Relaxed structures: C2/c BiO2(111) on C2/c Nb2O5(111)

1 cell of BiO2(111) on 1 of Nb2O5(111), with [1-10] along [1-10]; the film is strained by +2.1% and −2.8% in the plane and +0.2% along its normal. The learned potential PET-MAD placed the film on the substrate, for up to three pairs of terminations. DFT then relaxed up to 6 Å on each side of the interface, with the rest of the substrate held and the rest of the film rigid, and the same atoms of each slab alone.

The interface (24 Bi, 24 Nb and 108 O atoms), relaxed in r2SCAN+rVV10:
156
Lattice="6.8332 0 0 -0.3883 7.3682 0 0 0 53.76" pbc="T T F"
O -0.254 6.371 7.27
O 2.692 7.025 7.412
O 6.514 2.395 7.713
O 1.671 4.183 7.844
O 4.66 4.442 8.02
Nb -0.199 4.576 8.08
Nb 6.727 0.646 8.26
O 3.405 2.09 8.704
Nb 3.293 0.105 9.05
Nb 3.178 3.858 9.006
O 5.26 0.157 9.216
O 1.313 0.682 9.45
O -0.064 5.028 9.77
O 2.535 5.734 9.955
O 1.753 3.264 10.607
O 4.32 3.903 10.743
O 3.353 1.001 11.233
Nb 1.397 1.613 11.524
O 6.299 1.596 11.472
Nb 1.265 5.206 11.52
O 0.848 6.925 11.831
O 4.806 6.37 12.042
Nb 4.864 0.742 12.406
O -0.214 4.363 12.412
Nb 4.718 4.37 12.441
O 2.693 5.004 12.776
O 1.722 2.103 13.203
O 4.289 2.685 13.331
O 3.504 0.209 13.951
O 6.071 0.791 14.079
O 4.711 5.258 14.506
O 0.795 5.88 14.797
Nb 2.707 5.877 14.806
Nb 2.931 2.139 14.863
O 2.591 3.87 15.231
O 6.547 3.267 15.357
Nb 6.207 4.998 15.724
O 1.51 1.257 15.79
Nb 6.431 1.26 15.781
O 4.427 1.879 16.082
O 3.067 6.347 16.509
O 5.634 6.928 16.636
O 4.849 4.453 17.257
O 0.583 5.034 17.384
O 6.445 2.133 17.811
O 2.529 2.755 18.103
Nb 4.441 2.752 18.112
Nb 4.277 6.382 18.169
O 4.325 0.746 18.536
O 1.448 0.142 18.662
Nb 1.108 1.874 19.03
Nb 0.943 5.504 19.087
O 2.856 5.501 19.096
O 5.773 6.123 19.387
O 4.801 3.222 19.814
O 0.535 3.803 19.942
O 6.583 1.328 20.562
O 2.317 1.909 20.69
O 0.957 6.376 21.117
O 3.875 6.988 21.426
Nb 5.787 6.999 21.43
Nb 6.005 3.256 21.469
O 5.676 4.984 21.853
O 2.786 4.383 21.967
Nb 2.44 6.108 22.346
Nb 2.674 2.376 22.389
O 4.587 2.379 22.398
O 0.665 2.99 22.707
O 6.543 0.107 23.122
O 2.294 0.69 23.247
O 1.083 5.564 23.858
O 3.685 6.137 24.008
O 2.702 3.298 24.449
Nb 0.597 3.864 24.706
Nb 0.924 0.129 24.811
O 5.568 3.866 24.789
O 0.624 1.893 25.189
O 4.522 1.352 25.325
Nb 3.955 6.832 25.645
Nb 4.034 3.115 25.757
O 5.955 6.724 25.75
O 2.005 7.132 25.98
O 0.94 4.358 26.422
O 3.889 5.038 26.652
O 2.942 2.493 27.271
O 5.523 2.868 27.464
O 4.226 7.351 27.822
Bi 0.595 3.645 28.374
O 6.139 5.375 28.641
Bi 4.03 5.458 28.744
Bi 0.592 7.2 28.689
Bi 4.272 1.847 28.77
O 1.931 5.538 28.819
O 3.751 3.651 29.72
O 2.73 0.916 29.776
O 5.976 1.537 29.955
O 4.218 6.227 30.676
O 0.48 6.868 30.821
O 6.514 4.058 31.138
Bi 2.702 0.381 31.908
O 1.353 2.072 31.94
Bi 6.083 2.187 31.983
O 3.971 2.271 32.05
Bi 2.603 3.977 32.026
Bi 5.893 5.865 31.977
O 5.646 0.302 32.815
O 4.451 4.885 33.104
O 0.76 5.626 33.267
O 6.233 2.787 33.991
O 2.541 3.53 34.156
O 1.736 0.743 34.446
Bi 4.382 4.42 35.235
O 3.015 6.115 35.229
Bi 4.652 0.664 35.346
Bi 1.1 2.543 35.291
Bi 0.905 6.227 35.29
O 5.629 6.338 35.348
O 0.465 4.343 36.137
O 6.492 1.558 36.426
O 2.801 2.299 36.59
O 1.052 6.828 37.313
O 4.582 0.203 37.478
O 3.388 4.785 37.768
Bi 6.423 1.093 38.557
O 5.056 2.788 38.552
Bi 2.947 2.9 38.612
Bi 2.753 6.585 38.613
O 0.837 3.011 38.67
Bi 6.304 4.705 38.668
O 2.506 1.016 39.459
O 1.312 5.599 39.749
O 4.454 6.34 39.912
O 3.093 3.501 40.635
O 6.235 4.244 40.8
O 5.43 1.458 41.09
Bi 4.785 3.251 41.906
Bi 1.238 5.141 41.88
O -0.108 6.844 41.878
Bi 4.623 6.95 41.94
Bi 1.546 1.382 41.963
O 2.517 7.037 42.043
O 4.23 5.047 42.832
O 3.378 2.302 43.099
O 6.538 2.934 43.123
O 4.783 7.359 44.032
O 1.407 1.073 44.091
O 0.331 5.389 44.36
Bi -0.045 3.425 45.1
Bi 3.693 5.599 45.177
Bi 3.269 1.747 45.259
O 4.746 3.722 45.39
Bi -0.089 7.214 45.411
O 1.963 3.454 45.627
O 6.34 1.677 46.116
O 1.761 7.231 46.293
O 5.288 6.225 46.46

The strained slab of C2/c BiO2(111) alone (24 Bi and 48 O atoms), relaxed in r2SCAN+rVV10:
72
Lattice="6.8332 0 0 -0.3883 7.3682 0 0 0 33.6" pbc="T T F"
O 5.461 2.829 7.27
O 2.175 1.757 7.394
O 4.794 0.01 7.665
O 1.938 5.644 8.13
Bi 3.995 1.846 8.31
O 5.976 5.331 8.395
Bi 0.664 7.345 8.463
Bi 0.178 3.473 8.578
Bi 3.942 5.63 8.652
O 3.544 3.672 9.347
O 2.85 0.677 9.673
O 5.905 1.775 9.726
O 4.16 6.122 10.632
O 0.482 6.815 10.657
O 6.497 4.054 10.952
O 1.349 2.058 11.717
Bi 2.694 0.343 11.785
Bi 6.075 2.157 11.816
Bi 5.917 5.856 11.839
O 3.976 2.259 11.899
Bi 2.639 3.953 11.866
O 5.661 0.281 12.663
O 4.467 4.864 12.953
O 0.775 5.605 13.116
O 6.248 2.766 13.839
O 2.557 3.509 14.004
O 1.751 0.723 14.294
Bi 1.116 2.523 15.139
Bi 4.397 4.4 15.083
O 3.031 6.095 15.078
Bi 0.921 6.206 15.138
Bi 4.667 0.643 15.194
O 5.645 6.317 15.196
O 0.481 4.322 15.985
O 6.508 1.537 16.275
O 2.817 2.278 16.438
O 1.068 6.808 17.161
O 4.598 0.182 17.326
O 3.404 4.764 17.616
Bi 6.439 1.073 18.406
O 5.072 2.768 18.4
Bi 2.963 2.879 18.46
O 0.853 2.99 18.518
Bi 6.32 4.684 18.517
Bi 2.769 6.564 18.461
O 2.522 0.995 19.307
O 1.328 5.579 19.597
O 4.47 6.319 19.76
O 3.109 3.481 20.483
O 6.251 4.223 20.649
O 5.446 1.437 20.938
Bi 1.254 5.12 21.729
O -0.092 6.824 21.726
Bi 1.562 1.362 21.811
Bi 4.801 3.23 21.754
Bi 4.639 6.93 21.788
O 2.533 7.017 21.891
O 4.246 5.026 22.68
O 3.394 2.281 22.947
O 6.554 2.914 22.971
O 1.423 1.052 23.939
O 4.799 7.339 23.88
O 0.347 5.369 24.208
Bi -0.029 3.404 24.948
Bi 3.709 5.578 25.025
Bi 3.285 1.726 25.108
O 4.762 3.701 25.238
Bi -0.074 7.193 25.259
O 1.979 3.433 25.475
O 6.356 1.657 25.964
O 1.777 7.21 26.141
O 5.303 6.205 26.308
